Relaxed structures: Fm-3m CaTe(100) on I41/amd CaCrO4(110)

5 cells of CaTe(100) on 3 of CaCrO4(110), with [001] along [001]; the film is strained by −1.6% and −3.7% in the plane and +1.1% along its normal. The learned potential PET-MAD placed the film on the substrate, for up to three pairs of terminations. DFT then relaxed up to 6 Å on each side of the interface, with the rest of the substrate held and the rest of the film rigid, and the same atoms of each slab alone.

The interface (54 Ca, 24 Cr, 96 O and 30 Te atoms), relaxed in r2SCAN+rVV10:
204
Lattice="3.2694 5.3339 0 -14.6879 5.3339 0 0 0 51.84" pbc="T T F"
O -1.219 1.315 6.805
O -7.476 4.009 6.796
O -1.49 4.009 6.796
O -9.921 6.648 6.805
O -3.935 6.649 6.805
O -10.192 9.343 6.796
Cr -1.36 2.664 7.697
Cr -10.062 7.998 7.697
Cr -4.076 7.998 7.697
Ca -11.699 5.333 7.873
Ca -5.714 5.333 7.873
Ca 0.272 5.333 7.873
O -2.719 2.35 8.609
O -5.999 2.98 8.623
O -0.013 2.98 8.623
O -11.421 7.684 8.609
O -5.435 7.684 8.609
O -8.715 8.314 8.623
O -10.021 4.981 9.401
O -4.035 4.981 9.401
O 1.951 4.981 9.401
O -13.379 5.69 9.392
O -7.394 5.69 9.392
O -1.408 5.69 9.392
Ca -4.352 2.667 10.272
Ca 1.634 2.667 10.272
Cr -8.703 5.334 10.311
Cr -2.718 5.334 10.311
Cr 3.268 5.334 10.311
Ca -7.069 8.001 10.272
O -0.249 1.328 11.229
O -8.447 4.003 11.224
O -2.462 4.003 11.224
O -8.951 6.662 11.229
O -2.965 6.662 11.229
O -11.164 9.337 11.224
O -3.255 1.326 11.914
O -5.447 4.006 11.917
O 0.539 4.006 11.917
O -11.957 6.66 11.914
O -5.971 6.66 11.914
O -8.163 9.34 11.917
Ca -7.344 2.667 12.837
Ca -1.358 2.667 12.837
Cr -11.695 5.334 12.837
Cr -5.709 5.334 12.837
Cr 0.276 5.334 12.837
Ca -10.06 8.001 12.837
O -13.012 4.957 13.763
O -7.026 4.957 13.763
O -1.04 4.957 13.763
O -10.378 5.711 13.763
O -4.392 5.711 13.763
O 1.593 5.711 13.763
O -5.668 2.29 14.463
O 0.318 2.29 14.463
O -3.034 3.044 14.463
O -8.384 7.624 14.463
O -11.736 8.378 14.463
O -5.75 8.378 14.463
Ca 0 0 15.389
Cr -4.351 2.667 15.389
Cr 1.635 2.667 15.389
Ca -8.702 5.334 15.389
Ca -2.716 5.334 15.389
Cr -7.067 8.001 15.389
O -10.599 4.011 16.315
O -4.613 4.011 16.315
O 1.373 4.011 16.315
O -12.791 6.656 16.315
O -6.806 6.656 16.315
O -0.82 6.656 16.315
O -1.096 1.322 17.015
O -7.606 4.011 17.015
O -1.62 4.011 17.015
O -9.798 6.656 17.015
O -3.813 6.656 17.015
O -10.322 9.345 17.015
Cr -7.344 2.667 17.941
Cr -1.358 2.667 17.941
Ca -11.695 5.334 17.941
Ca -5.709 5.334 17.941
Ca 0.276 5.334 17.941
Cr -10.06 8.001 17.941
O -2.675 2.29 18.867
O -6.027 3.044 18.867
O -0.041 3.044 18.867
O -11.377 7.624 18.867
O -5.391 7.624 18.867
O -8.743 8.378 18.867
O -10.019 4.957 19.567
O -4.033 4.957 19.567
O 1.952 4.957 19.567
O -13.371 5.711 19.567
O -7.385 5.711 19.567
O -1.399 5.711 19.567
Cr 0 0 20.492
Ca -4.351 2.667 20.492
Ca 1.635 2.667 20.492
Cr -8.702 5.334 20.492
Cr -2.716 5.334 20.492
Ca -7.067 8.001 20.492
O -8.453 4 21.406
O -8.949 6.668 21.407
O -2.99 6.679 21.382
O -11.143 9.322 21.381
O -0.258 1.314 21.451
O -2.457 4.019 21.45
O -5.527 4.034 22.035
O -11.87 6.632 22.026
O -6.045 6.691 22.112
O -8.083 9.309 22.114
O -3.273 1.325 22.27
O 0.562 4.009 22.273
Cr -11.624 5.334 22.983
Cr -5.776 5.335 22.987
Ca -9.986 8.014 22.963
Ca -4.144 7.99 22.963
Ca -1.356 2.668 23.201
Cr 0.279 5.335 23.192
O -12.967 4.974 23.855
O -7.065 4.951 23.932
O -10.337 5.721 23.93
O -4.437 5.697 23.864
O -1.03 4.924 24.113
O 1.586 5.747 24.114
O -5.636 2.165 24.338
O -11.772 8.508 24.322
O -8.389 7.649 24.726
O -5.748 8.363 24.708
O 0.373 2.379 25.041
O -3.084 2.96 25.022
Cr -4.662 2.726 25.532
Ca -2.896 5.305 25.514
Ca -14.499 5.365 25.511
Cr -12.727 7.94 25.528
Ca -8.701 5.338 25.557
Cr -7.06 8.001 25.63
O -5.146 4.164 26.049
O -12.239 6.498 26.026
O -10.542 4.02 26.549
O -6.829 6.642 26.532
O 2.21 3.742 26.728
O -1.615 6.911 26.724
Te -8.039 3.326 28.774
Ca -10.9 4.62 28.808
Ca -6.429 5.992 28.778
Te -9.295 7.287 28.781
Te -3.738 4.453 28.893
Te -13.583 6.174 28.892
Te 0.319 5.32 29.003
Ca -2.122 7.114 28.971
Ca -11.933 8.849 28.965
Ca -1.313 2.651 29.133
Ca -8.139 3.24 32.024
Ca -9.181 7.379 32.028
Ca -3.882 4.341 32.108
Te -10.817 4.715 32.068
Ca 0.322 5.315 32.133
Te -6.503 5.904 32.058
Ca -13.436 6.285 32.108
Te -1.314 2.648 32.198
Te -2.246 7.003 32.155
Te -11.801 8.956 32.152
Ca -1.315 2.645 35.308
Te -8.171 3.178 35.308
Te -3.925 4.245 35.308
Ca -10.781 4.779 35.308
Te 0.32 5.312 35.308
Ca -6.536 5.845 35.308
Te -13.392 6.379 35.308
Ca -2.291 6.912 35.308
Te -9.147 7.445 35.308
Ca -11.757 9.046 35.308
Te -1.315 2.645 38.521
Ca -8.171 3.178 38.521
Ca -3.925 4.245 38.521
Te -10.781 4.779 38.521
Ca 0.32 5.312 38.521
Te -6.536 5.845 38.521
Ca -13.392 6.379 38.521
Te -2.291 6.912 38.521
Ca -9.147 7.445 38.521
Te -11.757 9.046 38.521
Te -8.168 3.178 41.696
Te -3.923 4.245 41.696
Te 0.323 5.312 41.696
Te -13.389 6.379 41.696
Te -9.144 7.446 41.696
Ca -1.311 2.646 41.754
Ca -10.777 4.779 41.754
Ca -6.532 5.846 41.754
Ca -2.287 6.913 41.754
Ca -11.753 9.046 41.754
Ca -8.165 3.177 44.808
Ca -3.92 4.244 44.808
Ca 0.325 5.31 44.808
Ca -13.387 6.377 44.808
Ca -9.141 7.444 44.808
Te -1.31 2.643 44.995
Te -10.776 4.777 44.995
Te -6.531 5.843 44.995
Te -2.286 6.91 44.995
Te -11.752 9.044 44.995

The strained slab of Fm-3m CaTe(100) alone (30 Ca and 30 Te atoms), relaxed in r2SCAN+rVV10:
60
Lattice="3.2694 5.3339 0 -14.6879 5.3339 0 0 0 30.24" pbc="T T F"
Te -8.16 3.176 7.04
Te -3.914 4.245 7.041
Te 0.331 5.311 7.043
Te -13.381 6.377 7.041
Te -9.136 7.444 7.04
Ca -1.303 2.645 7.231
Ca -10.77 4.778 7.226
Ca -6.525 5.844 7.227
Ca -2.279 6.912 7.228
Ca -11.746 9.044 7.228
Te -1.305 2.645 10.339
Ca -8.16 3.179 10.274
Ca -3.914 4.246 10.274
Te -10.771 4.778 10.337
Ca 0.33 5.311 10.273
Te -6.525 5.846 10.336
Ca -13.381 6.378 10.274
Te -2.28 6.913 10.338
Ca -9.136 7.445 10.274
Te -11.747 9.045 10.338
Ca -1.305 2.647 13.513
Te -8.161 3.18 13.513
Te -3.916 4.247 13.513
Ca -10.772 4.78 13.513
Te 0.33 5.314 13.513
Ca -6.527 5.847 13.513
Te -13.383 6.38 13.513
Ca -2.281 6.914 13.513
Te -9.137 7.447 13.513
Ca -11.748 9.047 13.513
Te -1.305 2.647 16.727
Ca -8.161 3.18 16.727
Ca -3.916 4.247 16.727
Te -10.772 4.78 16.727
Ca 0.33 5.314 16.727
Te -6.527 5.847 16.727
Ca -13.383 6.38 16.727
Te -2.281 6.914 16.727
Ca -9.137 7.447 16.727
Te -11.748 9.047 16.727
Te -8.159 3.18 19.901
Te -3.913 4.247 19.901
Te 0.332 5.314 19.901
Te -13.38 6.38 19.901
Te -9.134 7.447 19.901
Ca -1.301 2.647 19.959
Ca -10.768 4.781 19.959
Ca -6.522 5.848 19.959
Ca -2.277 6.914 19.959
Ca -11.744 9.048 19.959
Ca -8.156 3.178 23.014
Ca -3.911 4.245 23.014
Ca 0.335 5.312 23.014
Ca -13.377 6.379 23.014
Ca -9.132 7.446 23.014
Te -1.3 2.645 23.2
Te -10.767 4.778 23.2
Te -6.521 5.845 23.2
Te -2.276 6.912 23.2
Te -11.743 9.046 23.2
